Relaxed structures: amorphous La60Ti25Zr10Ta5 oxide

A learned potential made each cell by melting and quenching, and DFT then relaxed it at 0 K.

A cell of the glass, with its volume free (La22O64Ta2Ti9Zr4), relaxed in r2SCAN+rVV10:
101
Lattice="11.4533 0 0 0 11.4533 0 0 0 11.4533" pbc="T T T"
O 5.36 9.467 0.028
O 2.519 10.543 0.043
Ti 6.329 11.171 0.039
O 10.611 2.445 0.123
La 4.198 4.378 0.374
O 7.887 10.348 0.378
O 2.229 2.766 0.557
Zr 0.49 3.866 0.631
La 8.457 3.373 0.733
O 9.99 5.324 1.09
O 5.441 0.49 1.359
O 6.222 3.682 1.431
O 2.267 5.455 1.512
La 7.079 8.113 1.479
O 3.629 8.012 1.725
O 0.612 9.293 1.827
La 9.941 10.729 1.837
La 3.656 10.369 2.147
O 9.143 8.612 2.222
O 8.649 1.251 2.256
O 4.881 5.618 2.333
La 10.941 7.341 2.541
O 0.199 3.855 2.573
Ta 3.225 6.502 2.788
O 0.364 0.822 3.019
Ti 6.602 4.945 3.027
O 5.734 9.533 2.988
O 8.18 3.945 3.062
La 6.468 1.762 3.199
La 2.145 2.646 3.437
O 7.283 6.566 3.432
O 4.161 1.513 3.805
La 10.034 2.49 3.853
O 1.727 7.212 3.856
O 3.015 4.766 4.25
O 10.93 9.551 4.314
O 2.661 10.247 4.261
O 5.852 4.153 4.497
O 4.365 6.997 4.541
Zr 0.773 11.137 4.601
Ti 6.079 9.857 4.718
O 6.287 0.155 4.972
O 10.356 6.941 4.985
O 0.435 3.294 5.104
O 8.146 2.017 5.208
O 7.678 9.338 5.251
La 0.865 5.474 5.423
O 1.971 1.164 5.501
O 10.67 0.702 5.638
Ta 4.411 5.336 5.626
La 2.913 8.442 5.754
La 8.053 7.1 5.869
Ti 11.022 8.494 5.863
La 4.11 0.841 6.051
O 4.915 9.666 6.166
La 8.6 11.387 6.306
O 0.929 9.992 6.443
La 7.04 3.459 6.558
O 4.456 3.551 6.609
O 5.986 5.885 6.614
O 3.054 5.986 6.746
O 0.903 7.483 6.737
O 9.699 8.915 6.922
La 0.581 2.221 7.12
O 8.639 5.09 7.106
O 0.369 4.604 7.613
O 6.285 1.272 7.667
O 2.812 2.272 8.211
O 9.843 2.537 8.223
O 7.37 8.058 8.175
Ti 1.349 10.36 8.178
O 3.122 10.615 8.166
La 5.783 9.793 8.366
Ti 4.047 3.597 8.515
Zr 9.972 4.586 8.508
O 8.477 10.909 8.604
O 6.097 3.732 8.792
O 0.653 0.444 8.892
La 1.365 6.473 8.973
O 10.237 6.636 8.961
O 4.689 7.993 9.186
O 0.692 8.995 9.156
La 6.636 6.201 9.258
Ti 6.153 1.838 9.407
O 3.407 4.956 9.45
La 9.432 8.84 9.355
O 5.326 0.161 9.902
La 9.816 0.897 9.926
O 8.681 4.713 10.145
O 4.514 2.573 10.154
La 2.788 1.003 10.288
O 0.043 4.94 10.365
O 7.439 1.527 10.667
O 2.433 7.703 10.782
O 8.277 7.259 10.903
Ti 9.878 6.198 10.951
Ti 4.237 7.982 10.956
O 10.745 10.45 11.047
O 5.325 6.547 11.282
O 11.044 7.578 11.392
Zr 0.959 9.198 11.352

A cell of the glass, with its volume free (La22O62Ta2Ti9Zr3), relaxed in r2SCAN+rVV10:
98
Lattice="11.3099 0 0 0 11.3099 0 0 0 11.3099" pbc="T T T"
La 6.915 7.697 0.24
O 4.734 8.535 0.244
La 1.081 0.893 0.362
Ti 9.565 10.208 0.354
La 11.03 7.132 0.619
O 9.793 0.664 0.754
O 0.067 3.028 0.811
La 6.93 0.634 0.862
O 2.812 2.314 1.143
Ta 3.071 8.726 1.163
O 7.929 9.841 1.189
O 5.502 2.63 1.424
O 8.844 3.768 1.485
O 8.731 6.814 1.534
O 2.54 10.488 1.488
O 6.607 5.241 1.56
O 1.693 7.679 1.929
O 10.355 9.201 1.863
Zr 9.969 2.188 2.259
La 1.61 4.111 2.428
Ti 8.286 5.229 2.439
O 10.965 5.661 2.476
O 0.437 0.865 2.721
O 6.479 8.024 2.73
Ta 5.585 3.957 2.769
O 5.583 10.938 2.825
O 8.279 1.304 2.929
O 3.903 8.543 2.878
La 3.643 1.114 3.013
O 4.051 5.032 3.054
La 8.705 8.485 3.335
La 0.799 9.823 3.292
Ti 5.567 9.277 3.58
O 10.732 3.273 3.745
O 7.208 4.17 3.749
O 5.143 2.626 4.101
O 2.381 2.689 4.085
O 8.827 6.009 4.147
Ti 10.76 5.936 4.264
O 10.823 7.749 4.389
La 3.195 6.844 4.541
O 1.269 5.385 4.631
O 7.11 9.638 4.744
O 10.603 10.593 4.926
La 7.673 0.704 5.047
O 2.766 11.224 5.033
La 0.497 1.629 5.084
O 1.94 8.699 5.209
O 4.624 8.674 5.27
La 8.05 4.16 5.98
O 9.357 2.054 6.09
Ti 3.263 9.85 6.092
La 4.267 3.367 6.244
O 10.539 5.317 6.204
La 11.082 9.015 6.424
O 6.486 2.261 6.549
O 5.739 5.202 6.472
Ti 1.126 4.786 6.587
O 2.67 5.745 6.742
O 1.753 3.096 6.773
La 6.467 8.644 6.831
O 4.838 10.367 7.22
O 7.967 10.932 7.347
O 0.704 0.761 7.379
O 8.809 8.262 7.441
O 2.309 9.513 7.668
O 3.881 1.763 8.088
O 7.82 5.088 8.098
La 9.794 1.15 8.18
Ti 2.076 1.466 8.335
La 9.842 6.326 8.34
O 4.867 7.259 8.292
La 6.246 0.854 8.378
O 0.688 4.983 8.426
Ti 5.774 5.646 8.374
O 10.485 10.147 8.453
O 0.493 7.715 8.671
O 4.413 4.554 8.92
Ti 8.564 9.564 8.967
La 2.571 6.365 9.102
O 6.729 9.239 9.194
Zr 0.944 9.589 9.329
O 9.891 3.011 9.501
La 4.286 9.736 9.494
O 2.184 0.02 9.598
O 1.631 2.558 9.725
O 8.522 11.107 10.048
O 6.648 2.388 10.101
O 6.551 5.966 10.088
Zr 0.202 4.023 10.313
O 9.19 8.513 10.391
La 7.977 4.152 10.541
O 10.07 5.514 10.504
O 5.039 0.33 10.603
La 4.244 2.657 10.591
O 2.354 8.491 10.554
O 1.544 5.381 11.105
O 0.104 10.052 11.073

A cell of the glass, with its volume free (La22O64Ta2Ti9Zr4), relaxed in r2SCAN+rVV10:
101
Lattice="11.4072 0 0 0 11.4072 0 0 0 11.4072" pbc="T T T"
O 5.507 11.344 0.004
O 2.803 5.232 0.134
Ti 2.622 3.38 0.272
O 11.21 4.948 0.295
O 4.998 8.005 0.339
La 3.461 9.941 0.307
O 4.385 2.878 0.449
Ta 9.491 6.083 0.461
O 1.186 2.118 0.785
O 7.731 6.871 0.98
O 2.262 8.116 1.055
O 10.026 0.518 1.228
La 10.27 2.969 1.363
O 1.177 10.684 1.412
O 5.758 5.066 1.461
O 10.582 7.174 1.636
O 7.671 10.587 1.596
O 3.843 0.304 1.935
O 6.636 2.223 1.852
Zr 5.86 0.296 2.128
La 3.873 6.716 2.089
O 8.918 4.844 2.16
O 2.806 3.299 2.38
Zr 4.887 3.471 2.545
Ti 9.054 0.004 2.725
Ti 7.167 5.748 2.741
La 1.977 1.015 2.817
La 0.788 8.73 2.775
O 1.495 6.048 2.857
O 5.25 9.762 2.926
O 0.278 3.517 3.216
O 5.873 6.998 3.358
O 9.823 9.979 3.508
O 9.561 1.608 3.577
Ti 1.892 4.549 3.648
La 7.434 8.851 3.698
O 6.496 4.432 3.803
La 10.402 5.793 3.82
O 8.335 6.751 3.846
O 7.302 0.094 3.861
O 3.051 8.21 3.888
O 5.048 2.019 3.956
O 3.823 4.839 3.967
Ti 4.236 9.445 4.401
La 7.499 2.424 4.474
O 0.959 10.449 4.486
O 11.289 7.796 4.843
O 3.622 11.099 4.97
O 1.838 1.635 5.159
O 9.185 4.128 5.263
O 1.027 4.807 5.313
La 11.065 2.536 5.402
O 5.571 8.872 5.522
Zr 10.593 9.594 5.584
La 5.372 6.001 5.694
La 3.897 2.548 5.943
O 8.623 9.286 5.878
Ti 2.003 11.274 5.884
O 6.523 3.774 6.417
O 7.998 1.405 6.717
La 1.112 6.71 6.741
O 11.337 11.24 6.687
O 3.767 4.586 6.832
Ti 8.551 4.918 6.821
O 2.537 9.264 6.808
La 6.682 10.68 6.753
O 7.482 6.378 6.853
O 5.407 1.285 7.277
O 10.077 5.782 7.346
O 11.037 8.573 7.392
O 2.567 0.538 7.524
O 10.9 2.71 7.59
O 4.326 7.094 7.636
Ta 6.828 2.539 7.893
Ti 3.843 8.767 8.059
La 8.849 7.932 8.154
O 8.35 3.782 8.313
O 8.222 10.307 8.391
La 9.696 0.933 8.481
O 5.016 10.095 8.52
La 1.061 10.118 8.582
O 1.336 5.794 8.845
O 5.378 3.189 9.051
La 3.792 5.113 9.061
La 10.771 4.221 9.273
La 4.013 1.128 9.388
O 7.434 1.507 9.502
O 2.696 8.572 9.5
O 2.592 3.043 9.885
O 7.287 8.255 9.991
O 10.712 10.677 9.963
O 5.912 5.667 10.126
O 9.998 6.923 10.244
O 2.103 11.384 10.326
O 10.607 2.035 10.4
La 7.465 10.542 10.603
O 8.826 4.443 10.995
La 1.112 6.809 10.975
La 6.679 3.534 11.079
Ti 6.385 7.123 11.051
Zr 0.275 0.424 11.322

A cell of the glass, with its volume free (La23O65TaTi10Zr4), relaxed in r2SCAN+rVV10:
103
Lattice="11.5106 0 0 0 11.5106 0 0 0 11.5106" pbc="T T T"
La 1.275 7.295 0.038
La 4.149 2.233 0.322
Zr 0.425 3.65 0.477
O 5.162 6.801 0.519
O 5.268 0.025 0.586
O 1.697 2.266 0.742
O 8.423 5.137 0.684
La 7.495 10.745 0.915
O 10.474 0.028 1.216
O 10.522 7.377 1.187
Ti 10.449 9.208 1.23
O 3.489 9.583 1.337
La 1.598 11.392 1.362
O 8.098 1.843 1.622
O 0.866 5.3 1.632
Ti 9.86 1.709 1.7
La 6.265 5.052 1.772
Ti 4.642 7.923 1.832
O 6.075 9.064 1.893
O 3.926 4.14 2.083
O 2.79 7.132 2.067
O 10.896 3.258 2.332
O 9.053 9.537 2.423
Ti 4.688 10.961 2.416
O 3.706 0.979 2.522
O 0.402 9.482 2.51
Zr 2.479 5.267 2.908
O 6.321 11.358 3.104
La 10.321 5.923 3.157
O 7.864 5.941 3.382
O 5.163 7.07 3.424
O 0.932 0.694 3.527
O 9.884 1.369 3.591
O 6.343 3.568 3.733
Ti 0.255 2.314 3.845
O 1.729 3.474 3.806
La 2.069 8.592 3.904
O 3.908 10.08 3.918
La 7.474 8.358 4.046
La 7.55 1.436 4.111
La 10.535 10.612 4.083
O 0.962 6.251 4.273
La 4.069 2.755 4.506
O 9.832 7.745 4.559
Ti 7.325 4.794 4.756
O 3.597 5.245 4.784
O 8.265 10.5 4.96
O 8.863 4.157 5.239
O 0.708 9.6 5.5
O 11.439 2.683 5.569
Zr 4.74 6.76 5.601
O 5.567 1.312 5.744
O 5.785 8.597 5.778
O 6.818 6.256 5.868
O 3.104 7.954 5.943
La 1.424 4.583 6.084
La 4.606 10.635 6.095
O 8.146 1.304 6.371
O 3.004 3.005 6.525
O 6.384 3.772 6.51
O 10.47 11.139 6.454
La 10.873 7.855 6.613
O 2.473 0.017 6.838
Ti 8.583 10.595 6.765
Ti 0.886 10.754 7.08
Ti 6.645 2.11 7.163
O 10.445 5.624 7.18
O 8.762 8.793 7.234
La 10.198 1.99 7.371
O 6.8 10.647 7.422
La 8.168 5.093 7.642
O 4.52 6.597 7.695
O 1.37 6.325 7.842
Zr 2.792 7.897 8.023
La 6.46 8.349 8.076
O 1.12 9.244 8.082
O 0.513 3.579 8.248
O 4.214 9.403 8.215
O 8.075 2.898 8.382
O 0.36 0.569 8.451
La 2.453 1.962 8.533
O 8.961 11.4 8.523
O 5.881 1.281 8.729
Ta 11.414 5.354 8.937
Ti 7.162 11.508 9.21
O 7.077 6.362 9.311
O 9.684 4.802 9.623
O 11.01 7.116 9.703
O 3.538 3.508 9.905
La 4.66 5.455 9.919
O 3.076 7.539 10.029
O 6.542 9.987 10.031
La 10.534 11.174 10.239
O 0.973 5.017 10.546
La 4.121 10.105 10.529
O 2.885 0.441 10.571
O 8.065 0.712 10.661
La 8.117 3.167 10.792
La 8.922 6.888 10.853
O 5.927 3.835 11.315
O 9.254 9.38 11.252
O 10.379 2.413 11.424
O 0.443 9.651 11.44

A cell of the glass, with its volume free (La22O64Ta2Ti9Zr4), relaxed in r2SCAN+rVV10:
101
Lattice="11.4942 0 0 0 11.4942 0 0 0 11.4942" pbc="T T T"
La 0.803 6.677 0.103
La 2.976 1.313 0.534
O 2.544 9.778 0.531
O 9.27 8.282 0.574
O 7.745 11.218 0.64
La 4.055 4.876 0.792
Ti 7.421 8.415 0.831
O 6.848 6.734 0.876
O 5.434 9.026 0.865
O 1.706 4.705 1.036
La 8.174 4.682 1.144
O 10.47 5.565 1.09
O 5.082 0.493 1.328
O 10.119 2.759 1.338
O 7.488 2.379 1.4
Ta 3.753 8.436 1.355
Ti 6.829 0.782 1.763
O 11.065 10.565 1.934
Zr 0.082 4.028 1.99
O 1.111 7.93 2.06
O 3.838 2.884 2.18
Zr 1.451 10.066 2.387
O 3.984 6.83 2.462
O 2.37 0.313 2.591
O 5.835 4.708 2.662
La 10.182 8.43 2.725
O 7.535 8.848 2.765
La 10.301 1.007 3.042
O 0.747 2.44 2.989
O 3.419 9.321 3.047
O 8.649 5.855 3.305
O 7.239 0.166 3.445
Ti 4.707 3.615 3.572
La 4.317 0.252 3.846
La 6.111 6.87 3.765
O 11.46 4.834 3.917
O 9.465 10.116 4.247
La 2.261 7.283 4.333
O 0.998 9.451 4.293
Ta 7.503 9.983 4.401
O 5.553 2.323 4.504
O 3.462 4.501 4.593
Ti 9.919 5.653 4.556
O 9.093 2.154 4.807
O 10.51 7.336 4.835
O 5.621 10.054 4.782
O 11.471 1.006 5.083
La 1.488 3.066 5.169
O 4.304 7.439 5.386
O 7.572 8.175 5.388
O 2.977 1.219 5.588
O 6.422 5.479 5.627
La 7.249 3.32 5.889
O 9.052 5.053 6.038
La 1.433 10.874 6.089
Ti 10.137 1.64 6.204
O 7.919 10.767 6.248
La 9.929 9.101 6.376
O 1.86 6.272 6.498
O 11.105 3.03 6.759
La 4.231 5.44 6.779
La 5.277 9.181 6.97
Zr 7.747 6.567 7.055
O 3.345 10.324 7.225
O 10.485 0.001 7.309
O 0.608 8.926 7.305
O 8.514 1.968 7.467
O 2.646 3.506 7.576
Ti 7.74 0.282 7.789
O 5.649 3.283 7.834
O 10.277 6.633 7.789
O 5.88 6.992 7.795
La 3.916 1.426 7.935
O 5.956 0.01 7.953
Zr 0.689 6.982 7.974
O 8.355 8.329 7.952
O 7.689 4.951 8.281
O 1.588 0.545 8.365
La 10.027 4.25 8.519
Ti 11.369 0.607 8.867
O 3.501 5.674 9.099
Ti 2.37 4.287 9.19
O 0.71 5.191 9.308
O 8.403 11.098 9.303
Ti 6.718 3.578 9.441
O 4.584 9.072 9.379
La 2.36 9.858 9.474
O 10.81 2.17 9.571
O 0.673 8.03 9.776
O 6.763 1.805 9.948
La 9.572 9.057 9.886
La 5.478 7.075 10.046
O 3.75 0.287 10.104
O 11.223 10.841 10.107
O 8.511 3.771 10.376
La 5.901 10.875 10.425
O 3.011 3.206 10.501
O 7.236 8.773 10.526
O 5.848 4.581 10.674
La 8.97 1.566 10.973
O 3.358 7.117 11.454

A cell of the glass, with its volume free (La22O62Ta2Ti9Zr3), relaxed in r2SCAN+rVV10:
98
Lattice="11.3398 0 0 0 11.3398 0 0 0 11.3398" pbc="T T T"
O 10.331 4.765 0.152
O 2.421 4.954 0.177
O 4.037 10.229 0.156
O 4.949 4.231 0.273
O 8.152 7.821 0.397
La 1.732 10.715 0.432
La 9.429 1.528 0.551
Ti 4.186 5.808 0.619
Ti 9.006 6.271 0.835
O 7.767 10.832 0.758
La 5.52 0.62 0.967
La 5.857 8.547 0.987
O 7.252 2.384 1.078
Ta 2.915 3.329 1.265
O 10.516 7.053 1.462
La 9.69 9.265 1.736
O 11.02 11.333 1.828
O 5.334 6.468 1.942
O 4.358 2.375 2.142
O 2.086 8.937 2.103
O 1.369 3.069 2.286
La 6.492 4.177 2.346
O 3.469 4.891 2.351
O 8.52 5.577 2.462
O 2.444 0.204 2.719
O 10.224 2.521 2.853
La 11.081 4.874 2.922
O 7.442 8.82 2.921
O 4.798 9.683 2.862
Zr 0.6 1.278 3.238
Ti 2.748 9.794 3.448
O 6.369 0.347 3.651
Ti 6.297 9.895 3.867
La 8.474 1.365 4.182
O 6.759 2.926 4.249
La 4.087 6.01 4.201
O 10.349 8.289 4.308
La 4.282 1.667 4.436
O 1.257 5.521 4.42
La 8.124 7.153 4.577
O 1.17 9.856 4.585
O 10.762 0.471 4.718
O 6.361 5.748 4.673
O 3.411 8.257 4.75
O 1.787 1.896 4.784
O 8.574 10.265 4.953
Ti 10.415 9.984 5.089
O 4.195 3.824 5.247
O 3.792 10.776 5.244
O 9.768 5.14 5.483
O 6.125 9.083 5.504
La 1.194 7.564 5.575
Ti 4.203 9.249 6.196
La 2.032 3.721 6.322
La 6.501 3.984 6.285
O 8.299 1.38 6.412
La 1.65 0.041 6.484
O 3.065 5.972 6.464
O 10.846 9.872 6.838
O 3.365 1.765 6.928
O 8.41 7.023 6.934
O 2.624 9.18 7.139
La 7.468 10.558 7.119
Ta 9.715 5.679 7.278
O 0.573 1.844 7.538
O 0.051 6.678 7.452
O 5.09 10.543 7.648
O 4.978 7.818 7.652
O 6.001 2.243 7.792
Ti 4.056 6.269 7.936
O 8.241 4.533 8.03
La 9.669 1.979 8.125
Zr 4.548 0.997 8.338
O 5.466 5.164 8.362
O 10.668 4.283 8.542
O 8.491 9.117 8.667
O 2.141 3.842 8.786
O 2.589 0.274 9.044
La 10.805 8.724 8.979
O 2.79 6.825 9.075
La 7.145 7.155 9.147
O 8.15 0.332 9.269
Zr 1.543 1.986 9.38
O 9.637 6.525 9.401
La 3.668 9.087 9.46
La 1.042 5.617 9.784
La 6.38 3.383 9.895
Ti 9.331 4.624 9.979
O 8.739 2.892 10.082
O 6.417 9.3 10.114
O 5.105 1.487 10.23
O 11.163 1.493 10.222
O 1.38 9.053 10.205
Ti 8.095 10.185 10.279
O 7.763 5.311 10.828
O 4.769 7.09 10.78
O 9.904 9.909 10.827
O 2.456 2.014 11.299
